Relaxed surfaces of GaCo2Al (Fm-3m)

Miller indices refer to the conventional cell with roughly a = 5.7 Å. A slab's termination, or an adsorbate's site, needn't be the most stable one. Unless it was free, the lattice is the bulk crystal's, which may come from another functional.

A (110) slab (6 Al, 12 Co and 6 Ga atoms), relaxed in r2SCAN:
24
Lattice="3.9773 0 0 0 5.8192 0 0 0 23.9633" pbc="T T F"
Ga 0 0 6.916
Co 1.989 1.437 7.023
Al 0 2.91 6.958
Co 1.989 4.383 7.023
Al 1.989 0 8.985
Co 0 1.455 9.028
Ga 1.989 2.91 8.973
Co 0 4.364 9.028
Ga 0 0 10.986
Co 1.989 1.456 10.992
Al 0 2.91 10.985
Co 1.989 4.363 10.992
Al 1.989 0 12.978
Co 0 1.454 12.972
Ga 1.989 2.91 12.977
Co 0 4.366 12.972
Co 1.989 1.455 14.936
Co 1.989 4.365 14.936
Ga 0 0 14.99
Al 0 2.91 14.978
Co 0 1.473 16.94
Co 0 4.346 16.94
Al 1.989 0 17.006
Ga 1.989 2.91 17.047

A (331) slab (16 Al, 32 Co and 16 Ga atoms), relaxed in r2SCAN:
64
Lattice="3.9773 0 0 0 17.905 0 0 0 24.3612" pbc="T T F"
Al 0 14.129 7.094
Co 1.989 15.632 7.392
Co 0 6.84 7.507
Ga 0 17.037 7.542
Ga 1.989 8.225 7.571
Co 1.989 0.493 7.974
Co 0 9.508 8.054
Al 0 1.942 8.23
Al 1.989 10.971 8.202
Co 1.989 3.377 8.596
Co 0 12.294 8.681
Ga 0 4.791 8.839
Ga 1.989 13.698 8.885
Co 1.989 6.249 9.208
Co 0 15.133 9.309
Al 1.989 16.573 9.593
Al 0 7.687 9.705
Co 0 0.072 9.924
Co 1.989 9.075 9.977
Ga 1.989 1.512 10.178
Ga 0 10.462 10.277
Co 0 2.947 10.554
Co 1.989 11.879 10.589
Al 1.989 4.375 10.826
Al 0 13.289 10.891
Co 0 5.764 11.219
Co 1.989 14.709 11.215
Ga 1.989 7.182 11.53
Ga 0 16.133 11.531
Co 1.989 17.554 11.839
Co 0 8.608 11.934
Al 0 1.069 12.143
Al 1.989 10.023 12.219
Co 1.989 2.485 12.428
Co 0 11.443 12.522
Ga 0 3.91 12.831
Ga 1.989 12.864 12.83
Co 1.989 5.328 13.142
Co 0 14.289 13.146
Al 0 6.718 13.536
Al 1.989 15.708 13.47
Co 1.989 8.145 13.807
Co 0 17.119 13.772
Ga 1.989 0.631 14.084
Ga 0 9.58 14.183
Co 0 2.017 14.384
Co 1.989 11.02 14.437
Al 1.989 3.405 14.656
Al 0 12.425 14.768
Co 1.989 13.864 15.052
Co 0 4.843 15.153
Ga 1.989 6.302 15.522
Ga 0 15.3 15.476
Co 1.989 16.703 15.68
Co 0 7.716 15.765
Al 1.989 9.151 16.131
Al 0 0.122 16.159
Co 1.989 1.584 16.307
Co 0 10.6 16.388
Ga 0 2.868 16.79
Ga 1.989 11.961 16.819
Co 1.989 4.252 16.854
Co 0 13.365 16.97
Al 1.989 14.868 17.268

A (210) slab (20 Al, 40 Co and 20 Ga atoms), relaxed in r2SCAN:
80
Lattice="5.6248 0 0 0 12.9264 0 0 0 26.6808" pbc="T T F"
Ga 0 12.88 7.08
Al 2.812 12.873 7.114
Co 1.421 4.792 7.662
Co 4.204 4.791 7.662
Co 1.388 11.049 7.725
Co 4.236 11.049 7.725
Ga 0 9.088 8.123
Al 0 2.809 8.231
Ga 2.812 2.809 8.179
Al 2.812 9.106 8.168
Co 1.402 7.117 8.757
Co 4.224 7.117 8.757
Co 1.408 0.86 8.867
Co 4.216 0.861 8.867
Ga 0 5.268 9.579
Al 2.812 5.264 9.599
Al 0 11.776 9.563
Ga 2.812 11.768 9.554
Co 1.404 9.801 10.146
Co 4.221 9.801 10.146
Co 1.406 3.351 10.234
Co 4.219 3.351 10.234
Al 0 7.849 10.709
Ga 2.812 7.845 10.708
Ga 0 1.443 10.813
Al 2.812 1.45 10.806
Co 1.408 12.436 11.44
Co 4.216 12.436 11.44
Co 1.405 5.951 11.473
Co 4.22 5.951 11.473
Ga 0 10.48 12.04
Al 2.812 10.48 12.038
Al 0 4.036 12.115
Ga 2.812 4.035 12.119
Co 1.406 8.542 12.645
Co 4.219 8.542 12.645
Co 1.407 2.1 12.742
Co 4.218 2.1 12.741
Al 0 0.172 13.34
Ga 2.812 0.172 13.34
Ga 0 6.635 13.34
Al 2.812 6.635 13.34
Co 1.407 11.17 13.939
Co 4.218 11.17 13.939
Co 1.406 4.729 14.035
Co 4.219 4.729 14.035
Ga 0 2.79 14.641
Al 2.812 2.791 14.643
Al 0 9.235 14.566
Ga 2.812 9.236 14.562
Co 1.409 0.835 15.241
Co 4.216 0.835 15.241
Co 1.405 7.319 15.208
Co 4.22 7.32 15.208
Ga 0 11.828 15.868
Al 2.812 11.821 15.875
Al 0 5.421 15.972
Ga 2.812 5.426 15.973
Co 1.406 9.92 16.447
Co 4.219 9.92 16.447
Co 1.404 3.47 16.535
Co 4.221 3.469 16.535
Al 0 1.495 17.117
Ga 2.813 1.503 17.127
Ga 0 8.003 17.102
Al 2.812 8.007 17.082
Co 1.409 12.41 17.813
Co 4.217 12.41 17.813
Co 1.401 6.154 17.924
Co 4.223 6.154 17.924
Al 2.812 4.164 18.513
Al 0 10.462 18.45
Ga 2.812 10.461 18.502
Ga 0 4.182 18.558
Co 1.389 2.222 18.955
Co 4.237 2.221 18.955
Co 1.421 8.48 19.019
Co 4.204 8.479 19.019
Ga 0 0.391 19.6
Al 2.813 0.398 19.567

A (211) slab (10 Al, 20 Co and 10 Ga atoms), relaxed in r2SCAN:
40
Lattice="3.9773 0 0 0 9.8559 0 0 0 24.5874" pbc="T T F"
Al 0 4.905 7.031
Ga 0 9.822 7.002
Co 0 2.349 7.143
Co 0 7.309 7.118
Ga 1.989 3.36 8.065
Al 1.989 8.294 8.096
Co 1.989 0.901 8.17
Co 1.989 5.828 8.165
Al 0 1.693 9.414
Co 0 4.155 9.366
Ga 0 6.62 9.401
Co 0 9.091 9.374
Ga 1.989 0.12 10.502
Co 1.989 2.585 10.534
Al 1.989 5.041 10.498
Co 1.989 7.511 10.526
Co 0 0.961 11.732
Ga 0 3.433 11.713
Co 0 5.888 11.725
Al 0 8.359 11.713
Al 1.989 1.836 12.874
Co 1.989 4.307 12.863
Ga 1.989 6.761 12.874
Co 1.989 9.233 12.855
Ga 0 0.219 14.086
Co 0 2.684 14.061
Al 0 5.154 14.09
Co 0 7.609 14.053
Co 1.989 1.103 15.213
Ga 1.989 3.575 15.186
Co 1.989 6.04 15.221
Al 1.989 8.502 15.173
Co 0 4.366 16.423
Co 0 9.294 16.418
Al 0 1.901 16.492
Ga 0 6.835 16.522
Co 1.989 7.845 17.444
Co 1.989 2.885 17.47
Ga 1.989 0.372 17.586
Al 1.989 5.29 17.557
